Relaxed surfaces of PtGe2 (Pnnm)

Miller indices refer to the conventional cell with roughly a = 6.2 Å, b = 5.8 Å, c = 2.9 Å. A slab's termination, or an adsorbate's site, needn't be the most stable one. Unless it was free, the lattice is the bulk crystal's, which may come from another functional.

A (011) slab (20 Ge and 10 Pt atoms), relaxed in r2SCAN:
30
Lattice="6.2267 0 0 0 6.4794 0 0 0 25.6417" pbc="T T F"
Ge 5.403 2.655 7.298
Ge 3.937 5.894 7.298
Pt 3.16 1.704 7.661
Pt 6.18 4.943 7.661
Ge 0.838 0.8 7.786
Ge 2.276 4.04 7.786
Ge 3.911 0.861 9.849
Ge 5.429 4.1 9.849
Pt 0.01 0.006 10.207
Pt 3.103 3.245 10.207
Ge 0.805 2.344 10.582
Ge 2.308 5.583 10.582
Ge 3.905 2.225 12.408
Ge 5.435 5.465 12.408
Pt 0 1.354 12.821
Pt 3.113 4.593 12.821
Ge 2.322 0.482 13.233
Ge 0.791 3.722 13.233
Ge 5.422 0.364 15.06
Ge 3.918 3.604 15.06
Pt 6.216 2.702 15.435
Pt 3.124 5.942 15.435
Ge 2.316 1.847 15.793
Ge 0.798 5.087 15.793
Ge 5.389 1.907 17.856
Ge 3.951 5.147 17.856
Pt 3.067 1.004 17.98
Pt 0.047 4.244 17.98
Ge 0.824 0.053 18.344
Ge 2.289 3.293 18.344

A (110) slab (16 Ge and 8 Pt atoms), relaxed in r2SCAN:
24
Lattice="2.9617 0 0 0 8.4843 0 0 0 30.7899" pbc="T T F"
Ge 0 7.09 7.763
Ge 1.481 2.752 8.363
Pt 1.481 0.376 9.064
Pt 0 4.699 9.06
Ge 1.481 6.504 10.058
Ge 0 1.092 10.995
Ge 0 3.541 11.321
Ge 1.481 6.628 12.521
Pt 0 0.035 13.286
Pt 1.481 4.259 13.275
Ge 1.481 1.912 14.157
Ge 0 4.943 15.222
Ge 0 7.455 15.568
Ge 1.481 2.002 16.633
Pt 0 3.879 17.504
Pt 1.481 8.139 17.515
Ge 1.481 5.771 18.269
Ge 0 0.374 19.469
Ge 0 2.823 19.795
Ge 1.481 5.894 20.731
Pt 1.481 3.539 21.726
Pt 0 7.699 21.73
Ge 1.481 1.163 22.427
Ge 0 5.309 23.027

A (001) slab (40 Ge and 20 Pt atoms), relaxed in r2SCAN:
60
Lattice="6.2267 0 0 0 11.5258 0 0 0 29.0286" pbc="T T F"
Pt 0 0 7.124
Ge 3.98 0.928 7.183
Ge 2.246 10.598 7.183
Ge 0.793 1.854 8.501
Ge 5.434 9.671 8.501
Pt 3.133 2.671 8.679
Ge 5.336 3.752 8.705
Ge 0.89 7.774 8.705
Pt 3.094 8.855 8.679
Ge 2.318 4.779 9.789
Pt 0 5.763 9.776
Ge 3.908 6.746 9.789
Pt 0 0 10.18
Ge 3.922 0.94 10.218
Ge 2.304 10.586 10.218
Ge 0.743 2.025 11.498
Pt 3.078 2.994 11.543
Ge 5.408 4.008 11.522
Ge 0.819 7.518 11.522
Pt 3.149 8.531 11.543
Ge 5.483 9.501 11.498
Pt 0 0 12.976
Ge 3.886 1.002 13.026
Ge 2.308 4.821 13.034
Ge 3.919 6.705 13.034
Ge 2.34 10.524 13.026
Pt 0 5.763 13.149
Ge 0.794 1.912 14.47
Pt 3.113 2.881 14.514
Pt 3.113 8.644 14.514
Ge 5.432 9.614 14.47
Ge 5.432 3.851 14.559
Ge 0.794 7.675 14.559
Pt 0 0 15.879
Ge 3.919 0.942 15.994
Ge 2.34 4.761 16.003
Ge 3.886 6.765 16.003
Ge 2.308 10.584 15.994
Pt 0 5.763 16.053
Ge 0.819 1.755 17.506
Pt 3.149 2.768 17.485
Ge 5.483 3.738 17.531
Ge 0.743 7.788 17.531
Pt 3.078 8.757 17.485
Ge 5.408 9.771 17.506
Ge 2.304 4.823 18.81
Pt 0 5.763 18.849
Ge 3.922 6.703 18.81
Ge 3.908 0.983 19.239
Ge 2.318 10.542 19.239
Pt 0 0 19.253
Ge 0.89 2.011 20.324
Pt 3.094 3.092 20.35
Pt 3.133 8.434 20.35
Ge 5.336 9.515 20.324
Ge 5.434 3.909 20.528
Ge 0.793 7.617 20.528
Ge 2.246 4.835 21.845
Ge 3.98 6.691 21.845
Pt 0 5.763 21.905

A (100) slab (12 Ge and 6 Pt atoms), relaxed in r2SCAN:
18
Lattice="2.9617 0 0 0 5.7629 0 0 0 31.3663" pbc="T T F"
Ge 0 1.046 7.203
Pt 1.481 2.868 8.027
Ge 0 4.798 8.669
Ge 1.481 1.909 10.283
Pt 0 0.003 11.011
Ge 1.481 3.874 11.826
Ge 0 0.935 13.359
Pt 1.481 2.855 14.122
Ge 0 4.763 14.931
Ge 1.481 1.881 16.435
Pt 0 5.737 17.244
Ge 1.481 3.817 18.007
Ge 0 0.992 19.54
Pt 1.481 2.884 20.355
Ge 0 4.791 21.084
Ge 1.481 1.917 22.697
Pt 0 5.749 23.34
Ge 1.481 3.928 24.163
